Relaxed structures: amorphous Ti67Nb27Ta6 oxide

A learned potential made each cell by melting and quenching, and DFT then relaxed it at 0 K.

A cell of the glass, with its volume free (Nb8O67Ta2Ti21), relaxed in r2SCAN+rVV10:
98
Lattice="10.5905 0 0 0 10.5905 0 0 0 10.5905" pbc="T T T"
O 6.715 9.02 0.28
O 4.626 10.58 0.423
Ti 3.054 9.474 0.485
Ta 0.346 5.305 0.628
Ti 3.666 5.98 0.583
O 3.735 7.796 0.6
O 1.071 9.501 0.6
O 8.919 1.551 1.043
O 7.502 3.764 1.034
Ti 10.331 0.375 1.516
O 6.637 6.622 1.589
O 0.89 6.912 1.746
O 9.18 9.075 1.688
O 6.592 1.067 1.811
O 9.279 5.87 1.756
Ti 7.264 8.361 1.999
O 0.915 1.546 2.126
O 3.805 5.015 2.113
Ti 7.692 5.138 2.21
Ti 5.114 0.095 2.287
O 0.986 4.247 2.303
O 3.204 9.965 2.349
Nb 10.176 7.8 2.769
Nb 7.863 1.888 2.886
O 5.968 9.195 2.887
O 9.212 3.388 3.072
Ti 2.534 4.475 3.309
O 9.478 0.869 3.353
O 0.712 9.165 3.374
O 3.304 7.408 3.493
O 8.3 7.754 3.53
O 4.672 1.282 3.562
O 2.666 2.721 3.567
Nb 0.268 2.608 3.653
O 6.733 3.229 3.737
Ti 2.513 8.986 3.785
O 7.59 5.516 4.14
O 7.12 0.778 4.487
O 10.302 6.96 4.681
O 1.172 1.112 4.776
O 0.93 4.052 4.8
Nb 3.366 1.431 4.893
O 3.153 5.066 5.009
O 3.175 10.211 5.022
O 5.438 7.457 5.115
Ti 3.78 6.792 5.232
Ti 8.552 6.751 5.227
Ti 6.977 4.135 5.357
O 9.806 2.383 5.645
O 2.282 8.009 5.578
Ti 10.555 0.681 6.113
O 4.914 1.876 6.122
O 7.604 8.189 6.057
Nb 6.711 0.749 6.233
O 5.608 4.886 6.162
O 10.399 9.355 6.168
O 5.392 9.919 6.151
O 8.519 4.982 6.337
Ti 1.813 4.229 6.446
O 8.666 0.349 6.523
O 2.605 2.436 6.478
O 7.354 2.661 6.564
Nb 0.777 7.62 6.661
O 1.183 5.864 6.903
Nb 5.769 8.228 6.886
Ti 9.101 3.286 7.22
O 4.191 7.002 7.157
O 9.411 7.221 7.232
Ti 8.764 9.21 7.349
O 0.41 3.599 7.642
O 3.341 4.511 7.634
O 0.778 0.723 7.782
Ti 4.999 5.264 7.922
O 7.067 9.87 7.912
Nb 3.986 2.431 7.995
O 6.605 6.623 8.044
O 1.254 8.223 8.308
O 4.826 0.815 8.486
O 9.262 2.094 8.637
O 5.401 3.525 8.553
Ti 8.652 6.047 8.636
O 8.255 4.266 8.863
O 5.266 8.628 8.891
O 9.563 9.364 8.945
O 2.508 2.441 9.204
Ti 0.641 2.461 9.202
Ta 0.824 9.918 9.259
O 2.726 9.991 9.361
O 10.22 6.019 9.638
Ti 5.961 10.432 9.589
O 7.008 1.366 9.787
O 4.999 5.828 9.885
Ti 6.204 7.364 9.937
O 7.983 7.007 9.991
Ti 8.209 2.625 10.185
O 0.278 0.946 10.258
O 10.483 3.536 10.507
O 2.127 5.393 10.499

A cell of the glass, with its volume free (Nb8O67Ta2Ti21), relaxed in r2SCAN+rVV10:
98
Lattice="10.7458 0 0 0 10.7458 0 0 0 10.7458" pbc="T T T"
Ti 4.806 1.325 0.199
O 5.292 3.131 0.259
O 7.929 4.078 0.323
O 3.264 0.001 0.446
O 9.044 1.529 0.445
Ti 8.017 10.63 0.59
O 6.319 0.652 0.933
O 7.305 6.914 1.204
O 5.167 8.547 1.173
O 0.811 0.86 1.329
Ti 3.485 9.182 1.38
O 10.259 3.465 1.572
Ti 0.425 7.076 1.768
O 3.802 1.812 1.877
O 2.187 7.903 1.921
O 8.314 9.534 2.003
O 9.636 6.009 2.103
Ti 10.314 1.695 2.283
O 1.18 5.687 2.764
Nb 7.852 6.284 2.843
O 10.657 8.359 2.936
O 8.659 1.056 2.951
O 6.22 2.629 3.191
Ti 10.568 4.531 3.218
O 3.468 9.546 3.209
Nb 4.351 2.219 3.501
O 3.861 4.036 3.607
Nb 9.372 9.709 3.597
O 0.414 2.67 3.696
O 8.562 4.554 3.749
O 0.078 0.186 3.794
O 8.163 7.747 3.937
Ti 2.399 7.936 3.874
O 6.354 5.889 4.001
O 3.754 6.852 3.954
Ti 7.16 1.324 4.062
O 5.368 0.643 4.362
O 2.91 1.414 4.641
O 5.588 8.676 4.668
O 7.888 10.292 4.773
Nb 4.433 5.29 4.905
Ti 1.154 1.408 5.02
Ti 4.35 9.902 5.004
O 0.147 4.735 5.056
O 1.265 7.217 5.332
Ti 7.534 4.36 5.357
O 2.64 9.079 5.431
O 7.535 2.34 5.486
Ti 6.8 7.566 5.473
O 9.937 9.006 5.481
O 5.73 4.123 5.721
O 2.952 5.104 5.926
O 7.951 6.099 6.09
Ti 1.104 5.527 6.261
O 1.055 10.649 6.302
O 9.418 1.009 6.413
O 5.33 6.648 6.384
Ti 0.876 8.819 6.386
Ti 8.618 10.035 6.549
O 0.966 2.275 6.61
O 4.744 10.049 6.829
O 8.621 3.939 6.89
O 7.264 8.671 6.876
O 10.469 6.36 7.237
Ti 8.176 2.201 7.463
O 7.33 0.353 7.623
Ti 0.143 1.005 7.676
O 1.5 4.518 7.939
O 9.874 9.795 7.891
Nb 8.852 5.759 7.967
O 3.176 6.766 8.077
O 1.045 8.342 8.242
O 6.861 5.394 8.331
Ta 5.031 6.202 8.255
Ta 5.936 9.922 8.265
O 9.592 2.055 8.673
O 4.293 4.456 8.695
O 6.969 2.8 8.761
O 5.467 8.053 8.845
O 1.12 0.348 9.131
O 8.682 7.368 9.056
O 5.103 0.414 9.321
O 9.569 4.643 9.257
Nb 2.436 3.974 9.38
Ti 10.013 8.595 9.372
Nb 2.058 7.24 9.512
O 3.204 2.22 9.865
Nb 6.454 4.132 10.01
O 7.061 9.453 10.073
O 0.878 2.935 10.196
O 5.544 6.049 10.265
O 3.115 8.38 10.321
O 2.3 5.504 10.45
Ti 1.785 1.16 10.537
Ti 9.635 3.149 10.48
O 9.579 9.776 10.541
O 0.345 7.434 10.609
Ti 6.253 7.824 10.719

A cell of the glass, with its volume free (Nb9O67TaTi21), relaxed in r2SCAN+rVV10:
98
Lattice="10.6747 0 0 0 10.6747 0 0 0 10.6747" pbc="T T T"
Ti 1.186 4.615 0.015
O 8.419 10.191 0.044
O 5.983 7.754 0.127
O 2.887 0.583 0.153
O 0.389 0.21 0.618
O 3.28 6.971 0.614
Nb 6.565 6.111 0.66
Nb 3.478 2.184 0.775
Ti 9.95 9.477 0.798
O 1.547 2.612 1.08
O 6.359 9.735 1.638
O 1.013 5.236 1.736
O 0.881 8.47 1.755
O 5.481 5.299 1.897
O 3.651 9.269 1.968
O 4.501 1.305 2.078
Ti 2.625 7.832 2.136
Ti 0.494 1.553 2.18
O 7.619 7.068 2.22
O 9.33 1.72 2.379
O 9.228 9.388 2.515
O 3.498 3.733 2.583
Ti 4.834 10.348 2.84
O 8.636 4.554 2.925
O 6.453 2.965 2.971
Ti 7.092 8.681 3.12
Nb 1.875 4.499 3.233
O 1.174 0.323 3.343
Ti 5.285 4.199 3.412
O 2.902 6.381 3.354
Nb 8.327 2.802 3.528
O 0.856 2.982 3.458
Ti 0.005 8.651 3.463
O 10.147 6.985 3.552
O 5.465 8.122 3.654
Ti 8.498 6.177 3.811
O 6.521 10.425 4.023
O 1.964 8.502 4.058
O 6.446 5.486 4.332
O 3.778 10.549 4.306
O 7.758 7.834 4.711
O 9.42 3.084 5.001
O 4.502 3.621 5.043
O 1.453 5.288 4.992
Ta 2.018 10.427 5.004
O 7.339 1.94 5.145
O 0.038 9.557 5.141
Ti 2.46 6.998 5.233
Ti 5.875 6.983 5.223
O 9.197 5.647 5.469
O 2.481 1.697 5.599
O 4.124 6.647 5.716
Ti 6.699 0.25 5.778
Ti 4.122 2.446 6.312
O 2.969 8.989 6.258
O 8.288 10.051 6.266
O 5.95 9.14 6.433
O 4.986 0.771 6.546
Ti 8.589 2.471 6.579
Nb 10.639 5.436 6.583
O 1.241 0.111 6.778
O 6.784 6.724 6.811
O 1.197 6.936 6.782
Ti 10.107 10.106 6.885
O 9.967 1.371 7.033
O 0.511 3.717 7.002
Ti 7.677 8.267 7.051
Ti 1.308 2.069 7.205
O 9.596 8.194 7.254
Nb 4.258 9.613 7.448
O 7.335 1.327 7.54
O 8.463 3.951 7.574
O 2.986 3.044 7.651
O 5.474 3.208 7.734
O 3.474 5.778 8.346
O 9.896 5.936 8.296
O 3.167 0.095 8.396
O 4.388 8.307 8.737
O 10.598 9.821 8.736
O 7.398 8.627 8.78
Nb 4.3 4.235 8.928
Nb 0.064 7.709 8.855
O 1.133 1.642 8.965
Ti 6.391 1.971 8.95
Ti 8.779 4.265 9.386
O 1.827 8.567 9.35
Ti 1.628 0.025 9.505
O 5.824 0.172 9.457
Ti 3.065 7.177 9.546
O 1.279 6.181 9.695
O 7.649 2.846 9.864
O 5.6 5.162 9.872
O 4.831 2.527 10.12
O 10.386 3.818 10.051
O 2.92 4.009 10.34
Nb 6.741 9.518 10.349
O 9.818 7.889 10.403
O 8.175 5.531 10.545

A cell of the glass, with its volume free (Nb8O67Ta2Ti21), relaxed in r2SCAN+rVV10:
98
Lattice="10.8125 0 0 0 10.8125 0 0 0 10.8125" pbc="T T T"
O 0.54 5.818 0.026
Ti 4.918 1.034 0.214
O 4.565 9.802 0.164
Ti 2.521 9.791 0.431
O 6.772 1.004 0.494
O 8.881 4.618 0.518
O 6.064 4.998 0.492
Nb 7.659 6.056 0.453
O 4.398 2.827 0.586
O 9.294 7.164 0.706
O 0.805 8.641 0.932
O 3.083 0.651 0.959
Nb 8.466 0.487 1.17
O 10.65 0.752 1.201
O 2.661 7.069 1.417
Ti 10.385 5.196 1.49
Ta 2.718 3.487 1.632
O 0.901 4.016 1.863
O 7.444 6.447 2.338
O 2.491 9.569 2.311
O 7.608 9.985 2.255
O 3.558 4.862 2.528
O 8.888 1.729 2.594
O 5.051 8.286 2.558
O 0.134 6.474 2.85
O 2.541 2.112 2.941
O 6.611 2.541 2.927
Ti 3.946 6.798 2.867
Ti 1.28 8.011 2.85
Ti 3.067 0.379 3
O 9.345 4.491 3.025
O 4.884 0.294 3.149
Ti 6.228 9.434 3.339
Ti 8.297 3.071 3.696
O 2.669 7.393 3.932
O 0.446 9.121 3.968
O 5.266 6.176 4.116
Ti 7.284 6.371 4.089
Ti 5.891 1.658 4.236
Ti 10.244 5.496 4.446
O 4.562 3.005 4.472
O 7.067 4.532 4.486
O 6.903 8.196 4.542
O 2.501 10.683 4.772
O 6.652 10.731 4.764
O 8.947 6.538 4.937
O 9.474 10.773 5.088
O 7.561 2.078 5.192
Nb 5.146 4.548 5.218
O 9.872 3.723 5.293
Ti 0.476 10.418 5.3
O 0.817 5.954 5.503
O 0.744 1.481 5.78
O 4.795 9.059 5.766
Nb 8.017 0.33 6.144
O 3.656 5.317 6.068
Ti 3.75 10.488 6.163
O 4.758 1.216 6.352
O 6.684 6.351 6.489
Ti 6.274 8.252 6.484
Ta 10.694 2.774 6.728
Ti 2.094 5.879 6.747
O 5.902 3.686 6.756
O 7.614 9.425 6.862
O 0.392 9.662 6.89
O 1.376 3.995 7.112
O 2.295 7.692 7.116
O 9.322 1.43 7.301
O 2.939 10.289 7.689
O 6.971 1.175 7.768
O 8.692 3.838 7.828
Ti 5.291 2.146 7.893
Nb 7.079 5.079 7.92
Ti 1.614 8.988 8.106
O 5.524 8.354 8.219
O 3.71 3.253 8.619
O 5.375 5.365 8.635
Ti 8.166 2.308 8.723
O 0.433 2.496 8.673
O 2.111 5.642 8.679
Ti 2.022 3.702 9.006
O 6.558 3.227 9.151
O 7.88 6.071 9.233
O 0.449 7.913 9.217
O 4.798 1.034 9.284
O 2.833 8.485 9.793
O 1.273 10.545 9.87
Nb 5.071 8.214 9.994
O 9.158 1.697 10.184
Ti 4.761 4.552 10.163
Nb 0.352 1.316 10.374
O 4.228 6.547 10.351
Nb 2.113 6.669 10.397
O 1.71 2.582 10.704
O 2.853 4.681 10.7
Ti 10.186 8.442 10.652
O 9.126 9.91 10.743
O 6.631 7.778 10.799

A cell of the glass, with its volume free (Nb9O69TaTi22), relaxed in r2SCAN+rVV10:
101
Lattice="10.7735 0 0 0 10.7735 0 0 0 10.7735" pbc="T T T"
O 1.418 1.05 0.17
O 9.676 5.708 0.31
O 7.448 7.008 0.284
O 6.731 1.119 0.353
Nb 0.784 4.631 0.872
O 3.877 0.569 1.143
O 9.876 0.854 1.123
O 7.335 3.727 1.115
O 1.683 6.219 1.12
Nb 8.027 0.13 1.297
O 2.032 3.129 1.253
O 5.266 7.58 1.497
O 10.273 3.216 1.697
Ti 8.696 7.206 1.85
O 9.046 9.165 1.788
Ti 0.754 1.733 2.051
Ti 8.557 3.512 2.359
O 6.597 10.174 2.363
Nb 4.849 0.129 2.598
O 10.499 7.386 2.571
O 0.836 10.687 2.597
O 8.131 1.634 2.703
O 8.729 5.434 2.756
O 0.836 4.897 2.982
Ti 10.583 9.253 3.035
O 5.487 1.837 3.051
Ti 1.556 6.669 3.098
O 3.385 6.691 3.17
O 7.495 7.479 3.158
Ti 5.041 7.264 3.267
O 4.273 9.172 3.354
O 5.802 5.563 3.596
O 1.12 2.29 3.808
O 1.481 8.481 3.834
O 3.405 0.59 3.985
O 7.787 3.71 4.107
Ti 6.774 2.102 4.269
Nb 7.506 5.8 4.281
O 9.465 9.663 4.42
Ti 2.801 9.601 4.538
Ti 1.135 4.276 4.658
O 1.685 6.018 4.965
O 7.071 0.505 5.126
O 2.807 3.514 5.193
O 5.787 7.543 5.169
O 10.211 4.179 5.316
Nb 2.56 1.721 5.392
O 5.623 2.919 5.445
O 8.872 6.675 5.456
O 1.497 10.683 5.496
Nb 8.544 10.369 5.903
O 3.782 9.232 5.956
O 7.176 5.095 6.193
O 9.739 0.997 6.294
O 3.989 1.223 6.56
Ti 9.043 4.415 6.642
O 0.389 7.396 6.626
O 7.684 8.758 6.748
Nb 5.151 8.112 6.799
O 7.93 2.9 6.939
Ti 6.131 3.714 6.923
O 1.469 1.881 7.028
Ti 1.884 6.487 7.008
Ti 9.4 7.542 6.987
O 3.693 7.007 7.087
O 9.999 9.464 7.119
O 1.569 4.69 7.188
Ti 0.589 10.743 7.159
O 4.72 4.613 7.622
O 10.117 3.338 7.814
O 5.579 9.877 7.787
O 7.833 0.273 7.882
O 9.28 5.79 7.934
Ti 4.888 0.823 8.037
Ti 8.979 1.813 8.127
O 1.744 9.721 8.151
Ti 1.16 3.358 8.256
O 5.816 2.409 8.478
O 6.097 7.535 8.521
O 10.599 0.867 8.762
O 1.647 6.91 8.826
Nb 7.452 9.363 8.831
O 8.715 7.864 8.926
O 3.69 0.762 9.337
O 2.831 3.226 9.263
Ti 4.393 4.236 9.35
O 7.088 4.681 9.415
Ti 1.916 8.523 9.509
O 8.433 2.385 9.696
Nb 8.396 5.974 9.753
O 0.647 4.166 9.878
O 4.494 5.859 10.137
O 3.662 8.529 10.111
O 8.716 10.266 10.201
O 6.317 9.331 10.304
Ti 10.642 0 10.418
Ti 6.765 2.809 10.408
Ta 5.245 7.605 10.417
O 0.594 9.125 10.633
Ti 3.135 1.848 10.713
O 4.833 3.031 10.752
